Relaxed surfaces of Sc3AgCu2Se6 (C2/m)

Miller indices refer to the conventional cell with roughly a = 20.2 Å, b = 3.9 Å, c = 9.4 Å, beta = 136.8°. A slab's termination, or an adsorbate's site, needn't be the most stable one. Unless it was free, the lattice is the bulk crystal's, which may come from another functional.

A (001) slab (4 Ag, 8 Cu, 12 Sc and 24 Se atoms), relaxed in r2SCAN:
48
Lattice="7.805 0 0 1.9513 10.0901 0 0 0 27.9486" pbc="T T F"
Ag 3.904 6.613 7.814
Cu 1.959 1.117 8.862
Cu 5.845 1.1 8.852
Se 7.8 2.345 8.998
Se 3.907 2.368 8.984
Se 1.924 5.599 9.207
Se 5.881 5.599 9.208
Se 3.905 8.917 9.196
Se 7.801 8.907 9.169
Sc 1.954 3.389 10.694
Sc 5.851 3.39 10.695
Sc 7.806 6.715 10.657
Sc 5.879 10.074 10.737
Sc 9.73 10.081 10.727
Sc 3.903 6.636 10.786
Se 1.949 1.136 12.211
Se 5.855 1.153 12.244
Se 3.901 4.453 12.239
Se 7.806 4.505 12.177
Se 1.944 7.817 12.304
Se 5.861 7.816 12.314
Cu 3.902 9.033 13.188
Cu 7.806 9.049 13.207
Ag 1.891 3.409 13.966
Ag 5.914 3.472 13.983
Cu 1.95 7.922 14.742
Cu 5.854 7.937 14.761
Se 3.896 9.154 15.635
Se 7.812 9.154 15.644
Se 3.904 2.427 15.709
Se 1.95 5.727 15.705
Se 5.856 5.745 15.737
Se 7.804 2.375 15.772
Sc 3.902 0.244 17.163
Sc 3.878 6.897 17.212
Sc 7.831 6.89 17.222
Sc 7.804 0.165 17.292
Sc 1.954 3.49 17.253
Sc 5.851 3.492 17.255
Se 1.924 1.281 18.74
Se 5.881 1.281 18.741
Se 1.955 8.064 18.779
Se 5.851 8.054 18.752
Se 3.898 4.512 18.965
Se 7.81 4.535 18.95
Cu 1.96 5.781 19.096
Cu 5.846 5.763 19.086
Ag 3.901 0.267 20.134

A (001) slab (2 Ag, 4 Cu, 6 Sc and 12 Se atoms), relaxed in r2SCAN with the first 9 atoms held:
24
Lattice="3.9025 0 0 1.9513 10.0901 0 0 0 27.1684" pbc="T T F"
Se 1.951 1.149 12.219
Se 3.903 4.487 12.206
Se 1.951 7.817 12.314
Cu 3.903 9.043 13.194
Ag 1.951 3.44 13.974
Cu 1.951 7.928 14.754
Se 3.903 9.153 15.634
Se 3.903 2.393 15.742
Se 1.951 5.731 15.73
Ag 3.903 6.658 7.786
Cu 1.951 1.13 8.861
Se 3.903 2.372 8.98
Se 1.951 5.579 9.186
Se 3.903 8.929 9.163
Sc 1.951 3.366 10.726
Sc 1.951 10.086 10.749
Sc 3.903 6.715 10.82
Sc 3.903 6.894 17.249
Sc 3.903 0.24 17.344
Sc 1.951 3.453 17.297
Se 1.951 1.269 18.741
Se 1.951 8.068 18.75
Se 3.903 4.544 18.955
Cu 1.951 5.792 19.125

A (100) slab (2 Ag, 4 Cu, 6 Sc and 12 Se atoms), relaxed in r2SCAN with the first 8 atoms held:
24
Lattice="3.9025 0 0 0 9.4818 0 0 0 27.0849" pbc="T T F"
Se 0 5.451 12.087
Ag 0 2.581 12.39
Sc 1.951 7.322 12.39
Se 0 9.192 12.692
Se 1.951 3.038 14.393
Sc 0 4.861 14.722
Cu 0 8.269 14.911
Se 1.951 6.775 15.116
Se 0 1.042 7.459
Se 0 4.706 7.752
Sc 1.951 2.74 7.996
Cu 1.951 5.754 8.468
Se 1.951 7.86 9.629
Cu 0 6.327 9.882
Sc 0 0.285 9.996
Se 1.951 2.112 10.474
Se 0 0.529 16.553
Sc 1.951 2.439 17.043
Cu 1.951 8.388 17.01
Se 0 4.259 17.308
Ag 1.951 5.382 18.663
Sc 0 0.127 19.148
Se 1.951 7.802 19.346
Se 1.951 1.89 19.613

A (31-2) slab (8 Ag, 16 Cu, 24 Sc and 48 Se atoms), relaxed in r2SCAN:
96
Lattice="11.6652 0 0 -3.5945 14.6214 0 0 0 26.9498" pbc="T T F"
Se 4.032 5.816 8.037
Se 7.959 5.753 8.108
Se 2.261 13.098 8.087
Se 6.173 12.969 8.328
Se 0.134 5.42 8.561
Se -1.628 12.736 8.554
Cu 9.627 4.26 8.856
Cu 7.899 11.552 8.94
Sc 2.137 7.199 9.142
Sc 5.947 7.271 9.104
Sc 0.348 14.484 9.145
Sc 4.216 14.503 9.086
Sc 8.075 14.537 9.133
Se 2.011 1.819 9.187
Se 5.858 1.803 9.245
Se 9.733 1.899 9.179
Sc -1.774 7.274 9.178
Se 0.202 9.102 9.206
Se 7.935 9.201 9.215
Se 4.02 9.119 9.27
Ag 4.035 3.876 9.653
Cu 0.116 3.223 9.754
Cu -1.639 10.523 9.765
Ag 6.996 4.191 9.933
Ag 3.03 11.504 9.91
Cu 0.066 5.557 10.973
Cu -1.72 12.856 10.963
Se 2.115 6.886 11.723
Se 5.979 6.934 11.668
Se 9.876 6.958 11.745
Se 0.331 14.21 11.721
Se 4.184 14.266 11.673
Se 8.106 14.288 11.727
Sc 9.706 1.528 11.899
Sc 1.958 1.587 11.918
Sc 5.936 1.558 11.904
Sc 0.133 8.876 11.931
Sc 4.115 8.873 11.905
Sc 7.863 8.869 11.968
Se 3.948 3.385 12.314
Se 7.828 3.379 12.333
Se -0.009 3.45 12.253
Se 2.121 10.683 12.306
Se 5.985 10.682 12.288
Se -1.815 10.77 12.259
Cu 1.998 4.709 12.772
Cu 0.187 12.028 12.775
Ag 6.092 13.2 13.396
Ag 7.853 5.991 13.554
Cu 2.093 7.162 14.175
Cu 0.283 14.482 14.178
Se 1.927 1.184 14.636
Se 9.712 1.19 14.617
Se 0.16 8.507 14.644
Se 5.884 1.119 14.697
Se 4.095 8.421 14.691
Se 7.961 8.508 14.661
Sc -0.061 3.011 15.046
Sc 3.917 2.982 15.032
Sc -1.835 10.317 15.045
Sc 2.147 10.315 15.019
Sc 6.083 10.322 14.982
Sc 7.834 3.041 15.051
Se 5.839 4.902 15.223
Se 1.949 4.981 15.228
Se 4.07 12.232 15.205
Se 0.166 12.304 15.227
Se 9.761 4.924 15.277
Se 7.967 12.256 15.282
Cu 4.001 6.334 15.987
Cu 2.214 13.633 15.977
Ag 10.544 0.378 17.017
Ag -0.75 7.687 17.04
Cu 5.759 1.346 17.196
Cu 3.92 8.667 17.185
Ag 1.84 0.693 17.297
Se 0.017 2.766 17.705
Se 6.011 9.989 17.735
Se -1.739 10.072 17.68
Se 2.079 10.088 17.743
Se 7.807 2.67 17.771
Se 3.864 2.75 17.763
Sc 1.933 4.706 17.805
Sc 5.87 4.653 17.817
Sc 4.054 11.917 17.772
Sc 7.999 11.92 17.845
Sc 0.143 11.991 17.808
Sc 9.73 4.688 17.864
Cu 6.047 7.638 18.01
Cu 7.913 0.309 18.094
Se 3.908 6.455 18.396
Se 2.147 13.771 18.389
Se 7.773 6.222 18.621
Se 5.987 13.438 18.842
Se 0.019 6.093 18.863
Se -1.752 13.374 18.913
